Relaxed surfaces of CuHg2GaTe4 (I-42m)

Miller indices refer to the conventional cell with roughly a = 6.2 Å, c = 12.6 Å. A slab's termination, or an adsorbate's site, needn't be the most stable one. Unless it was free, the lattice is the bulk crystal's, which may come from another functional.

A (102) slab (5 Cu, 5 Ga, 10 Hg and 20 Te atoms), relaxed in r2SCAN+rVV10:
40
Lattice="6.2171 0 0 0 17.7685 0 0 0 23.4219" pbc="T T F"
Te 1.438 15.485 6.848
Te 1.411 6.581 7.055
Te 1.676 2.469 7.203
Te 1.763 11.368 7.193
Hg 0.366 0.05 7.745
Hg 0.394 9.085 7.81
Cu 0.39 13.405 7.791
Ga 0.287 4.448 7.99
Hg 2.79 15.674 9.25
Te 4.578 13.428 9.286
Hg 3.004 6.815 9.408
Cu 2.926 2.296 9.46
Ga 3.045 11.297 9.471
Te 4.473 0.239 9.558
Te 4.48 4.393 9.562
Te 4.577 9.122 9.674
Hg 6.192 13.565 11.549
Te 1.492 2.241 11.618
Te 1.453 11.164 11.619
Ga 6.005 0.183 11.711
Cu 6.16 9.067 11.711
Te 1.453 6.97 11.803
Te 1.492 15.894 11.804
Hg 6.192 4.57 11.872
Te 4.577 9.012 13.748
Te 4.473 0.127 13.864
Te 4.48 13.741 13.86
Ga 3.045 6.837 13.951
Hg 3.004 11.319 14.014
Cu 2.926 15.839 13.962
Te 4.578 4.707 14.136
Hg 2.79 2.461 14.172
Ga 0.287 13.687 15.432
Cu 0.39 4.729 15.631
Hg 0.394 9.049 15.611
Hg 0.366 0.316 15.677
Te 1.763 6.767 16.229
Te 1.676 15.665 16.219
Te 1.411 11.553 16.366
Te 1.438 2.649 16.574

A (110) slab (3 Cu, 3 Ga, 6 Hg and 12 Te atoms), relaxed in r2SCAN+rVV10 with the first 8 atoms held:
24
Lattice="7.7204 0 0 -2.7138 7.2277 0 0 0 25.2958" pbc="T T F"
Te 6.553 0.808 11.526
Hg 3.86 0 11.572
Hg -1.357 3.614 11.572
Te 1.336 4.422 11.617
Ga 0 0 13.77
Te 2.445 1.036 13.77
Cu 2.503 3.614 13.77
Te 4.896 4.575 13.77
Te 6.725 0.689 6.919
Te 1.375 4.396 7.16
Hg -1.119 3.237 7.792
Hg 1.583 7.137 7.792
Cu 7.595 0.087 9.256
Te 2.337 0.962 9.386
Ga 2.498 3.617 9.369
Te 4.927 4.701 9.386
Te 1.267 4.47 15.85
Te 6.507 0.84 15.952
Hg 3.771 0.07 16.099
Hg 6.267 3.673 16.099
Ga 2.843 3.379 17.597
Cu -2.349 6.975 17.593
Te 2.452 0.951 18.422
Te 4.978 4.598 18.422

A (101) slab (6 Cu, 6 Ga, 12 Hg and 24 Te atoms), relaxed in r2SCAN+rVV10:
48
Lattice="6.2171 0 0 0 14.1338 0 0 0 31.01" pbc="T T F"
Te 5.218 4.983 7.592
Te 1.786 12.05 7.723
Cu 6.202 13.56 8.346
Te 4.297 0.783 9.027
Hg 3.229 3.979 8.964
Te 1.579 7.634 8.992
Hg 0.338 10.101 9.071
Ga 6.162 5.767 9.877
Ga 3.057 12.771 9.907
Te 4.592 10.802 10.845
Te 1.415 3.726 10.888
Hg 6.075 1.268 11.106
Hg 2.961 8.498 11.254
Te 4.563 6.282 11.935
Te 1.479 13.308 11.985
Cu 3.091 4.312 12.763
Cu 6.176 11.39 12.794
Te 4.685 2.391 13.388
Te 1.493 9.444 13.478
Hg 6.211 7.124 14.041
Hg 3.106 0.182 14.063
Te 4.647 12.036 14.747
Te 1.595 4.939 14.763
Ga 6.204 2.961 15.493
Ga 3.096 10.035 15.517
Te 4.703 8.057 16.246
Te 1.539 0.96 16.263
Hg 6.215 12.814 16.947
Hg 3.102 5.872 16.969
Te 4.602 3.552 17.532
Te 1.577 10.605 17.622
Cu 3.068 1.607 18.216
Cu 6.2 8.685 18.247
Te 4.587 13.822 19.025
Te 1.454 6.714 19.075
Hg 6.069 4.499 19.756
Hg 2.966 11.729 19.904
Te 4.523 9.271 20.122
Te 1.483 2.195 20.165
Ga 6.166 0.225 21.103
Ga 3.054 7.23 21.133
Hg 3.446 2.895 21.939
Te 4.687 5.362 22.018
Hg 0.12 9.018 22.046
Te 1.189 12.214 21.983
Cu 3.093 13.57 22.664
Te 4.894 0.946 23.287
Te 2.11 8.013 23.418

A (211) slab (4 Cu, 4 Ga, 8 Hg and 16 Te atoms), relaxed in r2SCAN+rVV10 with the first 12 atoms held:
32
Lattice="7.7204 0 0 0.2106 11.6989 0 0 0 24.8342" pbc="T T F"
Te 6.764 10.141 10.568
Hg 4.071 10.873 10.914
Te 5.107 5.807 11.232
Cu 2.714 6.698 11.593
Te 4.05 1.757 12.011
Hg 1.357 2.523 12.272
Te 2.655 9.087 12.562
Ga 0.211 10.047 12.951
Te 1.547 5.14 13.284
Hg 6.574 5.872 13.63
Te 7.61 0.806 13.948
Cu 5.217 1.697 14.309
Te 4.851 7.64 6.899
Te 4.283 2.933 7.867
Ga 2.942 8.65 8.203
Te 2.714 11.168 8.421
Hg 2.5 4.739 8.5
Hg 6.124 7.596 9.301
Te 1.323 6.958 9.411
Cu 0.389 0.169 9.573
Te 0.107 2.668 9.779
Ga 5.312 3.28 10.209
Te 6.623 8.534 14.664
Te 4.953 4.092 15.124
Hg 3.674 9.502 15.134
Ga 2.591 5.289 15.715
Hg 1.902 1.136 15.762
Cu 0.905 8.122 15.973
Te 4.348 0.166 16.249
Hg 6.972 4.027 16.805
Te 2.97 7.475 17.051
Te 1.725 3.521 17.529

A (215) slab (6 Cu, 6 Ga, 12 Hg and 24 Te atoms), relaxed in r2SCAN+rVV10 with the first 18 atoms held:
48
Lattice="11.7008 0 0 -3.4423 11.183 0 0 0 25.141" pbc="T T F"
Te 4.882 9.302 10.512
Cu 10.049 4.676 10.879
Te 7.662 5.593 11.208
Hg 0.895 1.067 11.348
Te 10.01 2.166 11.469
Ga 0 8.641 11.817
Te -2.456 9.573 12.203
Hg 2.547 5.032 12.285
Te -0.073 6.049 12.387
Cu 5.094 1.423 12.754
Te 2.706 2.34 13.083
Hg 4.199 8.997 13.223
Te 1.613 10.096 13.344
Ga 6.746 5.387 13.692
Te 4.29 6.319 14.078
Hg 9.293 1.778 14.16
Te 6.673 2.795 14.262
Cu 8.397 9.352 14.629
Te 9.036 1.007 7.314
Te 7.965 8.59 7.463
Cu 7.736 11.042 7.771
Hg -1.489 7.258 8.14
Te -1.136 4.548 8.3
Te 1.467 1.317 8.434
Ga 1.265 3.898 8.796
Hg 3.921 0.375 9.154
Te 0.678 8.769 9.259
Te 3.258 5.466 9.408
Cu 2.997 7.965 9.622
Ga 8.574 0.682 9.749
Hg 5.615 4.181 10.034
Hg 7.6 8.377 10.22
Te 6.05 1.521 10.383
Te 8.611 6.748 15.023
Te 5.987 10.237 14.99
Hg -0.173 5.532 15.18
Ga 1.712 2.064 15.604
Te -0.72 2.961 16.019
Hg 0.523 9.501 15.959
Te -1.919 10.736 16.331
Cu 3.325 6.063 16.486
Hg 5.334 2.142 16.623
Hg 6.887 7.015 16.98
Ga 4.423 9.693 16.975
Te 1.021 7.044 17.055
Te 3.121 3.587 17.25
Te 2.494 10.991 17.927
Te 4.682 7.484 18.314
